Relaxed surfaces of As5O6S6 (R-3m)

Miller indices refer to the conventional cell with roughly a = 7.5 Å, c = 51.7 Å. A slab's termination, or an adsorbate's site, needn't be the most stable one. Unless it was free, the lattice is the bulk crystal's, which may come from another functional.

A (1 0 -1 10) slab (30 As, 36 O and 36 S atoms), relaxed in r2SCAN+rVV10 with the first 39 atoms held:
102
Lattice="7.5617 0 0 0 28.0824 0 0 0 27.5048" pbc="T T F"
As 3.781 2.457 11.946
S 3.781 21.778 11.881
As 0 2.858 11.955
S 2.159 20.496 11.965
S 5.403 20.496 11.965
O 2.423 1.29 12.143
O 5.138 1.29 12.143
O 1.354 4.009 12.256
O 6.207 4.009 12.256
As 3.781 13.383 12.325
S 3.781 9.77 12.827
S 2.152 8.496 12.918
S 5.409 8.496 12.918
As 2.165 0.057 13.429
As 5.397 0.057 13.429
O 3.781 27.34 13.413
O 0 1.973 13.523
O 3.781 3.117 13.622
As 1.616 5.033 13.716
As 5.946 5.033 13.716
O 0 5.832 13.732
S 1.628 24.676 14.226
S 5.933 24.676 14.226
S 0 23.403 14.317
As 0 19.789 14.819
O 2.426 1.082 14.889
O 5.135 1.082 14.889
O 1.358 3.801 15.002
O 6.204 3.801 15.002
As 3.781 2.233 15.19
As 0 2.633 15.198
S 1.622 12.676 15.18
S 5.94 12.676 15.18
S 0 11.394 15.264
S 0 26.869 16
As 0 7.547 16.066
As 3.781 7.948 16.075
S 1.622 25.587 16.085
S 5.94 25.587 16.085
S 1.62 2.715 7.024
S 5.942 2.715 7.024
S 0 1.434 7.073
As 0 25.403 7.731
As 3.781 25.904 7.763
O 1.351 24.23 7.883
O 6.21 24.23 7.883
O 2.423 27.033 8.102
O 5.139 27.033 8.102
S 1.627 3.553 8.913
S 5.934 3.553 8.913
S 0 4.83 8.871
O 0 22.203 9.118
As 1.607 23.004 9.169
As 5.955 23.004 9.169
O 3.781 24.974 9.304
O 0 26.054 9.407
O 3.781 0.743 9.612
As 2.165 28.029 9.579
As 5.397 28.029 9.579
S 2.169 19.545 10.134
S 5.393 19.545 10.134
S 3.781 18.264 10.289
As 3.781 14.441 10.523
O 1.357 24.007 10.643
O 6.204 24.007 10.643
O 2.42 26.767 10.838
O 5.141 26.767 10.838
As 0 25.149 10.964
As 3.781 25.597 10.995
S 3.781 6.313 11.142
S 2.159 7.592 11.058
S 5.403 7.592 11.058
O 1.36 6.38 16.255
O 6.202 6.38 16.255
O 2.427 9.105 16.376
O 5.134 9.105 16.376
As 0 18.783 16.651
S 0 14.908 16.854
S 1.611 13.626 17.011
S 5.95 13.626 17.011
O 0 4.341 17.516
As 1.616 5.137 17.536
As 5.946 5.137 17.536
O 3.781 7.082 17.656
O 0 8.198 17.749
As 2.176 10.136 17.832
As 5.386 10.136 17.832
O 3.781 10.94 17.871
S 2.15 1.508 18.219
S 5.411 1.508 18.219
S 3.781 0.231 18.259
As 3.781 23.873 18.3
O 1.356 6.159 18.994
O 6.205 6.159 18.994
O 2.431 8.938 19.144
O 5.13 8.938 19.144
As 0 7.299 19.308
As 3.781 7.767 19.319
As 3.781 25.064 20.02
S 2.161 2.349 20.106
S 5.4 2.349 20.106
S 3.781 3.629 20.053

A (10-17) slab (30 As, 36 O and 36 S atoms), relaxed in r2SCAN+rVV10 with the first 34 atoms held:
102
Lattice="7.5617 0 0 -3.7808 23.3583 0 0 0 27.2406" pbc="T T F"
S 3.781 6.27 11.893
O 2.423 1.158 11.992
O 5.138 1.158 11.992
As 3.781 2.342 12.004
S 2.159 7.547 12.036
S 5.403 7.547 12.036
As 0 2.735 12.083
O 1.354 3.815 12.583
O 6.207 3.815 12.583
As 3.781 14.612 12.936
O 0 22.293 12.884
As -1.616 23.076 13.04
As 1.616 23.076 13.04
S 3.781 18.257 13.079
S -2.152 19.527 13.214
S 2.152 19.527 13.214
O 0 1.587 13.47
O 3.781 2.696 13.77
S 2.152 8.115 14.026
S 5.409 8.115 14.026
As 1.616 4.566 14.2
As 5.946 4.566 14.2
S 3.781 9.385 14.161
As 3.781 13.03 14.304
O 0 5.349 14.357
O 2.426 0.469 14.658
O 5.135 0.469 14.658
As 3.781 1.549 15.157
As 0 1.942 15.236
O 1.358 3.125 15.249
O 6.204 3.125 15.249
S -2.159 20.095 15.204
S 2.159 20.095 15.204
S 3.781 21.372 15.348
S 0 2.291 7.032
O -2.428 20.124 6.958
O 2.428 20.124 6.958
As 3.781 21.306 6.97
As 0 21.841 7.083
S 1.62 3.557 7.229
S 5.941 3.557 7.229
O -1.358 22.907 7.589
O 1.358 22.907 7.589
O 3.781 17.947 7.903
As -2.176 18.729 8.058
As 2.176 18.729 8.058
O 0 20.687 8.462
O 3.781 21.722 8.718
As 2.165 0.308 9.2
As 5.397 0.308 9.2
S 1.627 4.017 9.244
S 5.935 4.017 9.244
O 3.781 1.087 9.367
S 0 5.28 9.446
S -1.616 14.998 9.603
S 1.616 14.998 9.603
O -2.421 19.527 9.654
O 2.421 19.527 9.654
S 0 13.804 10.092
As 3.781 20.611 10.133
As 0 21.05 10.228
O -1.365 22.225 10.247
O 1.365 22.225 10.247
As 0 9.999 10.708
S 0 17.607 10.673
S -1.621 16.4 11.115
S 1.621 16.4 11.115
As 0 10.825 12.637
As 0 16.817 14.603
S -1.621 11.242 16.125
S 1.621 11.242 16.125
As 0 17.643 16.532
S 0 10.035 16.568
O 1.365 5.417 16.993
O 6.197 5.417 16.993
As 0 6.592 17.012
As 3.781 7.031 17.107
S 0 13.838 17.148
O 2.421 8.115 17.586
O 5.141 8.115 17.586
S -1.616 12.644 17.638
S 1.616 12.644 17.638
S 0 22.362 17.795
O 0 3.197 17.874
S 2.154 0.267 17.996
S 5.408 0.267 17.996
As 1.616 3.976 18.041
As 5.946 3.976 18.041
O 3.781 5.92 18.522
O 0 6.955 18.779
As 2.176 8.913 19.183
As 5.386 8.913 19.183
O 3.781 9.695 19.338
O 1.358 4.735 19.652
O 6.204 4.735 19.652
S 2.161 0.727 20.012
S 5.401 0.727 20.012
S 3.781 1.993 20.208
As 0 5.801 20.157
As 3.781 6.336 20.27
O 2.428 7.518 20.283
O 5.134 7.518 20.283

A (0001) slab (10 As, 12 O and 12 S atoms), relaxed in r2SCAN+rVV10 with the first 19 atoms held:
34
Lattice="7.5617 0 0 -3.7808 6.5486 0 0 0 28.8835" pbc="T T F"
S 2.159 1.246 11.695
S 5.403 1.246 11.695
S 3.781 4.056 11.695
S 3.781 0.303 12.567
S 2.152 3.123 12.567
S 5.409 3.123 12.567
O 0 1.564 14.875
O -2.426 5.767 14.875
O 2.426 5.767 14.875
As 1.616 0.933 15.365
As 5.946 0.933 15.365
As 3.781 4.683 15.365
As 0 4.366 15.611
O -1.358 3.582 16.498
O 1.358 3.582 16.498
O 0 5.933 16.498
O 1.358 0.784 17.141
O 6.204 0.784 17.141
O 3.781 4.981 17.141
As 0 0 6.864
As 0 0 8.952
As 0 0 18.028
As -1.616 3.433 18.273
As 1.616 3.433 18.273
As 0 6.232 18.273
O 0 2.802 18.763
O -1.354 5.148 18.763
O 1.354 5.148 18.763
S 2.156 1.244 21.085
S 5.406 1.244 21.085
S 3.781 4.06 21.085
S 3.781 0.311 21.959
S 2.16 3.119 21.959
S 5.402 3.119 21.959

A (01-18) slab (30 As, 36 O and 36 S atoms), relaxed in r2SCAN+rVV10 with the first 46 atoms held:
102
Lattice="7.5617 0 0 0 24.8412 0 0 0 29.2056" pbc="T T F"
S 0 17.2 11.597
S 2.159 3.948 11.667
S 5.403 3.948 11.667
O 0 10.658 11.71
As 3.781 8.974 11.803
As 0 8.925 12.201
As 3.781 12.179 12.347
As 0 12.131 12.745
O 3.781 10.446 12.839
S 1.622 17.157 12.882
S 5.94 17.157 12.882
S 3.781 3.904 12.951
O 1.358 9.005 13.382
O 6.204 9.005 13.382
S 1.628 15.217 13.603
S 5.933 15.217 13.603
O 0 6.433 13.676
O 1.354 11.717 13.861
O 6.207 11.717 13.861
As 3.781 19.927 13.868
S 0 1.319 14.326
As 1.616 6.338 14.47
As 5.946 6.338 14.47
As 1.616 10.163 14.736
As 5.946 10.163 14.736
S 0 15.182 14.88
O 1.354 4.783 15.345
O 6.207 4.783 15.345
As 3.781 21.415 15.338
O 0 10.068 15.529
S 1.628 1.283 15.602
S 5.933 1.283 15.602
O 1.358 7.495 15.824
O 6.204 7.495 15.824
S 3.781 12.596 16.255
S 1.622 24.185 16.324
S 5.94 24.185 16.324
O 3.781 6.055 16.367
As 0 4.37 16.46
As 3.781 4.322 16.858
As 0 7.575 17.005
As 3.781 7.527 17.403
O 0 5.842 17.496
S 2.159 12.553 17.539
S 5.403 12.553 17.539
S 0 24.142 17.608
O 3.781 15.236 6.913
As 3.781 13.528 7.451
As 3.781 16.699 7.941
O 2.407 13.606 8.603
O 5.155 13.606 8.603
O 3.781 11.037 9.023
O 2.401 16.296 9.018
O 5.161 16.296 9.018
S 3.781 5.909 9.665
S 2.162 19.98 9.685
S 5.4 19.98 9.685
As 2.17 10.937 9.809
As 5.392 10.937 9.809
As 2.17 14.777 9.943
As 5.392 14.777 9.943
As 0 1.423 10.027
S 3.781 22.733 10.257
S 3.781 18.898 10.37
O 2.428 9.392 10.693
O 5.134 9.392 10.693
O 3.781 14.706 10.745
S 2.157 5.884 10.942
S 5.405 5.884 10.942
S 2.161 21.634 10.921
S 5.4 21.634 10.921
O 2.426 12.11 11.153
O 5.136 12.11 11.153
As 0 24.577 11.271
As 0 16.764 17.935
O 2.426 4.391 18.053
O 5.136 4.391 18.053
S 2.157 10.617 18.264
S 5.405 10.617 18.264
S 2.161 19.708 18.284
S 5.4 19.708 18.284
O 3.781 1.795 18.461
O 2.428 7.109 18.513
O 5.134 7.109 18.513
S 3.781 22.444 18.836
S 3.781 18.609 18.949
As 0 15.077 19.178
As 2.17 1.724 19.263
As 5.392 1.724 19.263
As 2.17 5.564 19.396
As 5.392 5.564 19.396
S 3.781 10.592 19.541
S 2.162 21.362 19.52
S 5.4 21.362 19.52
O 2.401 0.205 20.187
O 5.161 0.205 20.187
O 3.781 5.463 20.183
O 2.407 2.895 20.603
O 5.155 2.895 20.603
As 3.781 24.643 21.265
As 3.781 2.972 21.755
O 3.781 1.265 22.293

A (0 1 -1 11) slab (30 As, 36 O and 36 S atoms), relaxed in r2SCAN+rVV10 with the first 38 atoms held:
102
Lattice="7.5617 0 0 3.7808 29.8108 0 0 0 26.9063" pbc="T T F"
S 7.562 4.966 11.079
O 7.562 25.529 11.122
As 7.562 23.741 11.337
S 3.781 2.197 12.033
As 3.781 26.931 11.99
S 7.562 15.896 12.247
O 3.781 25.143 12.204
O 7.562 21.048 12.405
As 7.562 26.822 12.375
As 3.781 11.051 12.506
O 6.204 23.635 12.516
O 8.919 23.635 12.516
As 5.946 20.831 13.173
As 9.178 20.831 13.173
S 2.159 1.954 13.295
S 5.403 1.954 13.295
O 6.207 26.239 13.412
O 8.916 26.239 13.412
S 5.933 15.661 13.503
S 9.19 15.661 13.503
S 5.933 29.736 13.705
S 9.19 29.736 13.705
O 6.207 19.159 13.795
O 8.916 19.159 13.795
S 5.94 13.633 13.912
S 9.184 13.633 13.912
As 5.946 24.567 14.034
As 9.178 24.567 14.034
As 7.562 4.536 14.702
O 6.204 21.762 14.692
O 8.919 21.762 14.692
As 7.562 18.576 14.832
O 7.562 24.35 14.803
O 3.781 20.255 15.003
S 7.562 29.502 14.96
S 7.562 13.39 15.174
As 3.781 18.466 15.218
As 7.562 21.657 15.871
O 7.628 1.167 7.246
As 3.809 29.198 7.434
As 7.594 16.794 8.081
S 3.79 20.891 8.401
As 7.662 2.395 8.546
O 3.78 26.365 8.529
O 5.183 29.015 8.572
O 9.998 29.075 8.582
As 7.64 14.835 8.815
As 5.39 26.119 9.285
As 9.733 26.127 9.288
O 1.457 1.763 9.53
O 6.283 1.828 9.541
S 5.412 20.723 9.667
S 9.728 20.735 9.668
O 5.128 24.451 9.908
O 9.989 24.458 9.91
As 1.662 0.077 10.119
As 6.006 0.151 10.128
S 5.405 18.718 10.179
S 9.721 18.731 10.181
S 5.845 5.862 10.356
O 5.139 27.054 10.802
O 9.987 27.064 10.803
As 2.919 10.001 10.911
As 3.777 23.86 10.937
O 3.829 29.682 10.894
S 1.346 6.523 11.16
S 3.782 18.542 11.453
S 5.173 6.929 11.981
S 6.509 8.514 12.092
S 8.238 7.618 12.784
S 4.146 8.219 14.91
S 3.78 26.841 15.793
S 1.131 8.675 15.995
S 3.24 11.128 15.978
S 2.703 7.326 16.077
S 4.816 9.799 16.069
O 7.562 19.868 16.084
As 6.315 5.266 16.219
O 3.747 15.728 16.322
As 3.784 21.542 16.265
O 2.424 18.345 16.407
O 5.137 18.338 16.406
As 2.136 15.517 17.1
As 5.358 15.474 17.086
S 5.402 26.645 17.061
S 9.72 26.64 17.061
S 1.796 10.235 17.163
O 5.135 20.946 17.295
O 9.995 20.951 17.296
S 5.405 24.633 17.537
S 9.722 24.629 17.538
O 2.353 13.835 17.695
O 5.102 13.798 17.677
As 5.392 19.279 17.919
As 9.734 19.285 17.922
O 2.393 16.393 18.645
O 5.138 16.359 18.632
As 3.728 13.212 18.667
O 3.783 19.043 18.679
S 3.783 24.445 18.803
As 3.77 16.22 19.782
O 3.749 14.44 19.967

A (01-12) slab (20 As, 24 O and 24 S atoms), relaxed in r2SCAN+rVV10 with the first 38 atoms held:
68
Lattice="7.5617 0 0 0 18.1986 0 0 0 29.5079" pbc="T T F"
S 1.628 11.154 11.23
S 5.933 11.154 11.23
O 2.423 15.08 11.728
O 5.138 15.08 11.728
As 2.165 16.768 12.298
As 5.397 16.768 12.298
S 0 1.437 12.358
S 1.622 9.857 12.843
S 5.94 9.857 12.843
As 3.781 4.942 12.912
O 3.781 17.092 13.028
O 3.781 13.021 13.297
As 3.781 6.973 13.414
S 1.622 2.057 13.483
S 5.94 2.057 13.483
S 0 10.478 13.968
As 2.165 13.345 14.027
As 5.397 13.345 14.027
O 2.423 15.033 14.598
O 5.138 15.033 14.598
S 1.628 0.761 15.096
S 5.933 0.761 15.096
O 2.426 12.458 15.575
O 5.135 12.458 15.575
As 3.781 15.706 15.572
O 0 14.073 15.802
As 0 15.868 15.938
S 0 1.383 16.211
S 3.781 8.96 16.473
As 3.781 12.674 16.745
O 3.781 14.469 16.881
As 0 12.836 17.111
O 1.354 16.084 17.108
O 6.207 16.084 17.108
S 2.152 9.583 17.588
S 5.409 9.583 17.588
O 1.358 13.509 18.085
O 6.204 13.509 18.085
O 0 14.575 6.893
As 1.603 14.882 7.627
As 5.959 14.882 7.627
O 1.355 16.586 8.129
O 6.206 16.586 8.129
As 0 17.255 9.102
O 1.355 14.032 9.19
O 6.207 14.032 9.19
O 3.781 15.665 9.438
As 3.781 17.457 9.589
S 0 10.528 10.121
As 0 14.267 10.357
O 0 16.064 10.447
As 3.781 14.42 10.742
O 2.422 17.651 10.75
O 5.139 17.651 10.75
S 3.781 18.078 18.141
As 1.605 15.192 18.653
As 5.957 15.192 18.653
S 2.162 0.87 18.961
S 5.4 0.87 18.961
S 2.162 8.258 19.174
S 5.4 8.258 19.174
O 0 15.488 19.394
As 0 3.4 19.953
S 3.781 8.885 20.289
As 0 5.39 20.597
S 2.165 0.234 20.925
S 5.397 0.234 20.925
S 3.781 1.232 21.733

A (11-20) slab (30 As, 36 O and 36 S atoms), relaxed in r2SCAN+rVV10:
102
Lattice="13.0972 0 0 4.3657 17.6672 0 0 0 24.6984" pbc="T T F"
As 1.321 1.482 6.866
As 16.142 16.186 6.866
O 11.635 0.295 7.068
O 3.03 1.938 7.137
O 14.433 15.729 7.137
O 5.828 17.372 7.068
S 5.087 5.012 7.44
S 12.376 12.655 7.44
S 6.935 5.922 7.496
S 10.527 11.745 7.496
As 2.045 7.798 8.096
As 15.418 9.869 8.096
As 10.878 1.184 8.434
As 6.584 16.483 8.434
O 9.302 0.326 8.453
As 4.084 1.447 8.502
O 0.653 1.938 8.468
O 16.81 15.729 8.468
As 13.379 16.22 8.502
O 8.161 17.341 8.453
S 8.048 4.659 8.694
S 9.415 13.008 8.694
S 4.33 5.395 9.325
S 13.133 12.272 9.325
O 11.678 0.339 9.805
O 5.785 17.329 9.805
O 2.99 1.92 9.855
O 14.472 15.747 9.855
As 1.27 1.435 10.086
As 16.193 16.232 10.086
S 5.43 4.138 10.535
S 12.033 13.53 10.535
S 7.297 5.03 10.58
S 10.166 12.637 10.58
As 7.81 1.477 10.732
S 12.167 4.238 10.723
S 14.041 5.105 10.727
S 3.421 12.562 10.727
S 5.296 13.429 10.723
As 9.653 16.19 10.732
O 5.131 0.298 10.986
O 9.525 1.959 10.991
O 7.938 15.708 10.991
O 12.332 17.369 10.986
O 2.772 0.299 12.349
As 4.348 1.175 12.349
As 10.605 1.479 12.349
O 7.165 1.944 12.349
S 1.886 4.229 12.349
S 11.231 5.11 12.349
As 8.869 7.797 12.349
As 8.594 9.87 12.349
S 6.232 12.557 12.349
S 15.577 13.438 12.349
O 10.298 15.723 12.349
As 6.858 16.188 12.349
As 13.115 16.492 12.349
O 14.691 17.368 12.349
O 5.131 0.298 13.713
O 9.525 1.959 13.707
O 7.938 15.708 13.707
O 12.332 17.369 13.713
As 7.81 1.477 13.967
S 12.167 4.238 13.975
S 14.041 5.105 13.971
S 3.421 12.562 13.971
S 5.296 13.429 13.975
As 9.653 16.19 13.967
S 7.297 5.03 14.118
S 10.166 12.637 14.118
S 5.43 4.138 14.164
S 12.033 13.53 14.164
As 1.27 1.435 14.613
As 16.193 16.232 14.613
O 2.99 1.92 14.844
O 14.472 15.747 14.844
O 11.678 0.339 14.893
O 5.785 17.329 14.893
S 4.33 5.395 15.373
S 13.133 12.272 15.373
S 8.048 4.659 16.004
S 9.415 13.008 16.004
O 9.302 0.326 16.245
As 4.084 1.447 16.196
O 0.653 1.938 16.23
O 16.81 15.729 16.23
As 13.379 16.22 16.196
O 8.161 17.341 16.245
As 10.878 1.184 16.264
As 6.584 16.483 16.264
As 2.045 7.798 16.603
As 15.418 9.869 16.603
S 6.935 5.922 17.202
S 10.527 11.745 17.202
S 5.087 5.012 17.259
S 12.376 12.655 17.259
O 11.635 0.295 17.63
O 3.03 1.938 17.561
O 14.433 15.729 17.561
O 5.828 17.372 17.63
As 1.321 1.482 17.833
As 16.142 16.186 17.833

A (11-23) slab (30 As, 36 O and 36 S atoms), relaxed in r2SCAN+rVV10 with the first 46 atoms held:
102
Lattice="13.0972 0 0 -2.1829 18.0672 0 0 0 27.5583" pbc="T T F"
As -0.933 17.454 11.246
O 9.515 16.292 11.261
S 6.239 10.683 11.449
S 0.937 3.089 11.483
S 2.485 11.536 11.632
O 0.782 17.878 11.604
S 5.608 2.125 11.819
S 7.485 2.977 12.008
O 10.295 13.793 12.115
As 6.865 14.272 12.217
As 0 14.512 12.269
O 1.568 15.379 12.454
O 7.164 16.008 12.589
As 8.731 16.875 12.774
As 1.866 17.115 12.826
O -1.564 17.595 12.928
S 3.429 10.343 13.035
S 5.306 11.195 13.224
S 8.429 1.784 13.411
O 7.949 13.509 13.439
S 4.676 2.637 13.594
S 9.978 10.231 13.56
S -1.243 11.085 13.737
As 9.664 13.934 13.798
O -0.784 15.095 13.782
O 9.515 15.724 13.916
As 2.183 5.242 14.151
As 3.116 13.819 14.334
O 0.782 17.311 14.253
As -0.933 16.777 14.406
O 1.401 13.285 14.487
As 2.183 7.287 14.589
O 5.765 14.872 14.824
As 5.616 16.662 14.943
S 5.608 1.444 15.004
O 2.967 15.501 14.959
S -0.31 9.892 15.146
S 7.485 2.298 15.18
S 9.034 10.744 15.329
O 7.331 17.087 15.301
S 12.157 1.334 15.516
S 0.937 2.185 15.705
O 3.747 13.001 15.812
As 0.317 13.481 15.914
As 6.549 13.721 15.966
O 8.116 14.588 16.151
As 3.093 15.43 6.865
O 1.388 14.906 7.021
O 5.836 16.557 7.317
O 2.919 17.118 7.447
As 7.87 0.268 7.494
O 9.578 0.66 7.85
O 3.757 14.644 8.337
As 0.331 15.063 8.455
As 6.608 15.407 8.464
O 8.175 16.255 8.668
O 0.578 16.809 8.789
S 12.485 4.243 8.884
As 2.141 17.678 8.967
As 8.453 17.983 9.092
O 7.204 0.374 9.159
S 0.807 2.852 9.43
S 10.718 3.43 9.576
O 1.422 14.333 9.682
S 3.431 11.014 9.869
S 5.298 11.875 10.046
As 3.133 14.782 10.022
O 5.801 15.937 9.982
O 2.954 16.571 10.127
O 9.541 0.08 10.512
As 9.66 14.608 10.641
As 5.642 17.609 10.632
As 9.249 8.342 10.848
O 7.945 14.091 10.788
O -0.778 15.666 11.122
S 10.876 3.699 11.625
As 9.111 6.484 11.851
S 12.271 2.252 12.144
As 10.327 6.643 14.415
S 6.382 7.922 14.515
As 11.747 5.074 14.601
S 7.118 6.093 15.135
S 5.511 5.233 16.128
S 6.267 9.007 16.277
O 0.61 15.203 16.326
As 2.186 16.046 16.492
As 8.413 16.315 16.516
O 4.992 16.781 16.632
S 9.956 9.519 16.712
S 11.822 10.378 16.909
S 1.872 1.003 17.113
O 1.379 12.718 17.144
S 4.661 8.153 17.244
S 11.225 1.847 17.284
As 3.093 13.111 17.482
O 5.799 14.284 17.502
O 2.946 14.891 17.643
S 5.401 6.324 17.866
O 7.356 16.48 17.956
As 5.646 15.971 18.098
S 12.175 0.675 18.699
S 0.93 1.56 18.866

A (20-25) slab (40 As, 48 O and 48 S atoms), relaxed in r2SCAN+rVV10 with the first 68 atoms held:
136
Lattice="7.5617 0 0 -3.7808 36.9816 0 0 0 28.7321" pbc="T T F"
S 0 22.965 11.315
S 0 5.449 11.515
O -1.354 16.542 11.516
O 1.354 16.542 11.516
O 0 18.938 11.598
S -2.152 32.641 11.594
S 2.152 32.641 11.594
S -1.622 24.077 11.959
S 1.622 24.077 11.959
As 0 17.33 12.407
O 0 35.307 12.403
O 2.423 0.72 12.48
O 5.138 0.72 12.48
As 0 10.728 12.493
As 3.781 17.658 12.637
As 2.165 20.477 12.743
As 5.397 20.477 12.743
As -1.616 35.961 12.861
As 1.616 35.961 12.861
As 3.781 1.799 12.967
As 0 8.729 13.11
O 2.423 18.737 13.124
O 5.138 18.737 13.124
As 0 2.127 13.197
O 3.781 21.132 13.201
S -2.159 32.362 13.645
S 2.159 32.362 13.645
O 0 0.519 14.006
S -1.628 23.797 14.009
S 1.628 23.797 14.009
O 1.354 2.915 14.088
O 6.207 2.915 14.088
S 0 14.008 14.089
S 3.781 33.474 14.289
S 3.781 5.441 14.443
S 0 24.906 14.643
O -1.354 35.999 14.644
O 1.354 35.999 14.644
O 3.781 1.414 14.726
S 1.628 15.117 14.723
S 5.933 15.117 14.723
S 2.159 6.552 15.087
S 5.403 6.552 15.087
O 3.781 17.782 15.531
As 0 36.787 15.535
O 2.423 20.177 15.608
O 5.138 20.177 15.608
As 0 30.185 15.622
As 0 0.134 15.765
As 1.616 2.953 15.871
As 5.946 2.953 15.871
As 2.165 18.437 15.989
As 5.397 18.437 15.989
As 3.781 21.256 16.095
As 0 28.187 16.239
O 1.358 1.213 16.253
O 6.204 1.213 16.253
O 0 3.607 16.329
As 0 21.584 16.325
S 1.622 14.838 16.773
S 5.94 14.838 16.773
S 2.152 6.273 17.138
S 5.409 6.273 17.138
O 0 19.976 17.134
O -1.354 22.372 17.216
O 1.354 22.372 17.216
S 0 33.465 17.217
S 0 15.949 17.417
As 3.781 0.298 6.91
O 0 35.638 7.62
O 2.409 1.016 7.808
O 5.152 1.016 7.808
S 0 3.545 8.19
As 3.781 25.24 8.514
S 1.622 4.652 8.833
S 5.94 4.652 8.833
As 3.781 23.228 9.082
O 0 15.823 9.265
O -1.347 18.198 9.315
O 1.347 18.198 9.315
As 0 35.214 9.362
As 2.169 1.007 9.588
As 5.393 1.007 9.588
S 3.781 11.026 9.668
S 2.167 12.312 9.652
S 5.394 12.312 9.652
As -1.602 16.472 9.733
As 1.602 16.472 9.733
As 0 19.274 9.823
O -1.373 36.235 9.895
O 1.373 36.235 9.895
O 3.781 1.654 10.066
As 3.781 19.65 10.068
S 1.631 4.349 10.878
S 5.931 4.349 10.878
O 3.781 18.04 10.873
O 2.424 20.426 10.962
O 5.138 20.426 10.962
S 3.781 31.526 10.98
S 2.161 13.075 11.57
S 5.4 13.075 11.57
S 3.781 14.359 11.584
S 3.781 24.555 17.148
S -2.161 25.839 17.162
S 2.161 25.839 17.162
S 3.781 7.388 17.752
O 2.424 18.488 17.771
O 5.138 18.488 17.771
O 3.781 20.874 17.86
S -1.631 34.566 17.854
S 1.631 34.566 17.854
O 0 0.278 18.666
As 3.781 19.265 18.664
O 1.373 2.679 18.837
O 6.189 2.679 18.837
As 0 19.64 18.909
As -1.602 22.443 18.999
As 1.602 22.443 18.999
As 1.612 0.925 19.145
As 5.95 0.925 19.145
S -2.167 26.602 19.08
S 2.167 26.602 19.08
S 3.781 27.888 19.064
As 0 3.7 19.37
O -1.347 20.716 19.417
O 1.347 20.716 19.417
O 0 23.091 19.467
As 3.781 15.686 19.65
S -1.622 34.263 19.899
S 1.622 34.263 19.899
As 3.781 13.675 20.219
S 0 35.369 20.542
O 1.372 0.917 20.924
O 6.19 0.917 20.924
O 0 3.277 21.112
As 0 1.635 21.822

A (01-15) slab (20 As, 24 O and 24 S atoms), relaxed in r2SCAN+rVV10 with the first 26 atoms held:
68
Lattice="7.5617 0 0 3.7808 20.7666 0 0 0 26.0128" pbc="T T F"
O 7.562 5.302 10.795
As 7.562 16.552 10.77
S 5.403 19.473 11.11
S 9.72 19.473 11.11
O 2.426 6.77 11.506
O 5.135 6.77 11.506
O 2.423 4.02 11.647
O 5.138 4.02 11.647
S 3.781 10.375 11.722
S 3.781 19.719 12.371
O 3.781 1.579 12.511
As 2.165 5.452 12.707
As 5.397 5.452 12.707
As 2.165 1.664 13.306
As 5.397 1.664 13.306
O 3.781 5.537 13.502
S 7.562 8.164 13.642
S 7.562 17.508 14.291
O 2.423 3.096 14.366
O 5.138 3.096 14.366
O 2.426 0.346 14.507
O 5.135 0.346 14.507
S 1.622 8.409 14.903
S 5.94 8.409 14.903
O 7.562 1.814 15.218
As 3.781 11.331 15.242
O 7.562 5.027 6.929
As 1.602 5.086 7.724
As 5.96 5.086 7.724
S 3.781 11.926 8.238
S 7.562 0.167 8.718
O 1.35 6.539 8.745
O 6.211 6.539 8.745
O 1.352 3.784 8.937
O 6.209 3.784 8.937
As 7.562 15.192 9.181
S 5.399 12.071 9.51
S 9.724 12.071 9.51
O 3.781 5.264 9.648
As 7.562 6.862 9.886
S 1.624 0.43 9.969
S 5.938 0.43 9.969
As 7.562 3.632 10.12
As 3.781 6.932 10.33
As 3.781 3.683 10.512
S 2.153 10.233 10.459
S 5.409 10.233 10.459
As 3.781 3.432 15.501
S 5.934 17.649 15.554
S 9.19 17.649 15.554
As 3.781 0.183 15.683
As 7.562 3.484 15.893
S 1.624 6.686 16.044
S 5.938 6.686 16.044
As 7.562 0.254 16.126
O 3.781 1.852 16.365
S 5.943 15.812 16.503
S 9.18 15.812 16.503
As 3.781 12.69 16.832
O 1.352 3.331 17.076
O 6.209 3.331 17.076
O 1.35 0.577 17.268
O 6.211 0.577 17.268
S 7.562 6.949 17.294
S 7.562 15.956 17.775
As 1.602 2.03 18.289
As 5.96 2.03 18.289
O 7.562 2.089 19.084
